Relaxed surfaces of Ba2Sb (I4/mmm)

Miller indices refer to the conventional cell with roughly a = 5.2 Å, c = 18.8 Å. A slab's termination, or an adsorbate's site, needn't be the most stable one. Unless it was free, the lattice is the bulk crystal's, which may come from another functional.

A (110) slab (16 Ba and 8 Sb atoms), relaxed in r2SCAN+rVV10 with the first 12 atoms held:
24
Lattice="7.3466 0 0 -3.6733 9.4687 0 0 0 28.6565" pbc="T T F"
Ba 1.837 0 11.573
Ba 5.51 0 11.573
Sb 0 2.535 13.41
Ba 3.673 3.414 13.41
Ba 0 6.055 13.41
Sb 3.673 6.934 13.41
Ba 1.837 0 15.247
Ba 5.51 0 15.247
Sb 3.673 2.535 17.083
Ba 0 3.414 17.083
Ba 3.673 6.055 17.083
Sb 0 6.934 17.083
Ba 1.959 0 7.806
Ba 5.387 0 7.806
Sb 3.673 2.486 9.754
Sb 0 6.983 9.754
Ba 0 3.458 9.902
Ba 3.673 6.01 9.902
Ba 1.775 0 19.224
Ba 5.571 0 19.224
Sb 0 2.703 20.466
Sb 3.673 6.766 20.466
Ba 3.673 3.429 20.61
Ba 0 6.04 20.61
